Relaxed surfaces of CZr2Au2 (P-3m1)

Miller indices refer to the conventional cell with roughly a = 3.3 Å, c = 9.0 Å. A slab's termination, or an adsorbate's site, needn't be the most stable one. Unless it was free, the lattice is the bulk crystal's, which may come from another functional.

A (0001) slab (2 Au, 1 C and 2 Zr atoms), relaxed in r2SCAN:
5
Lattice="3.3835 0 0 -1.6918 2.9302 0 0 0 21.7739" pbc="T T F"
Au 0 1.953 7.549
Zr 1.692 0.977 9.647
C 0 0 10.887
Zr 0 1.953 12.126
Au 1.692 0.977 14.224

A (0001) slab with F added as an adsorbate (6 Au, 3 C, 1 F and 6 Zr atoms), relaxed in r2SCAN with the first 9 atoms held:
16
Lattice="0 5.8605 0 -5.0753 2.9302 0 0 0 21.7739" pbc="T T F"
Au -3.384 1.953 6.299
Au 0 1.953 6.299
Au -1.692 4.884 6.299
Zr -1.692 0.977 8.397
Zr -3.384 3.907 8.397
Zr 0 3.907 8.397
C 0 0 9.637
C -1.692 2.93 9.637
C -3.384 5.86 9.637
Zr 0 1.956 10.82
Zr -1.692 4.887 10.82
Zr -3.384 7.809 11.021
F -3.384 2.01 13.004
Au -0.884 0.531 13.089
Au -0.808 3.461 13.089
Au -3.384 4.895 13.089

A (0001) slab with F added as an adsorbate (6 Au, 3 C, 1 F and 6 Zr atoms), relaxed in r2SCAN with the first 9 atoms held:
16
Lattice="0 5.8605 0 -5.0753 2.9302 0 0 0 21.7739" pbc="T T F"
Au -3.384 1.953 6.299
Au 0 1.953 6.299
Au -1.692 4.884 6.299
Zr -1.692 0.977 8.397
Zr -3.384 3.907 8.397
Zr 0 3.907 8.397
C 0 0 9.637
C -1.692 2.93 9.637
C -3.384 5.86 9.637
Zr -5.053 4.871 10.899
Zr -1.692 4.908 10.898
Zr -3.405 7.802 10.898
Au -1.692 1.04 12.954
Au -3.327 3.874 12.954
Au -0.055 3.876 12.954
F -1.697 2.933 14.449

A (0001) slab (6 Au, 3 C and 6 Zr atoms), relaxed in r2SCAN with the first 9 atoms held:
15
Lattice="0 5.8605 0 -5.0753 2.9302 0 0 0 21.7739" pbc="T T F"
Au -3.384 1.953 6.299
Au 0 1.953 6.299
Au -1.692 4.884 6.299
Zr -1.692 0.977 8.397
Zr -3.384 3.907 8.397
Zr 0 3.907 8.397
C 0 0 9.637
C -1.692 2.93 9.637
C -3.384 5.86 9.637
Zr -3.384 1.953 10.877
Zr 0 1.954 10.873
Zr -1.692 4.884 10.873
Au -1.679 0.969 12.967
Au -3.384 3.922 12.967
Au -0.013 3.899 12.967
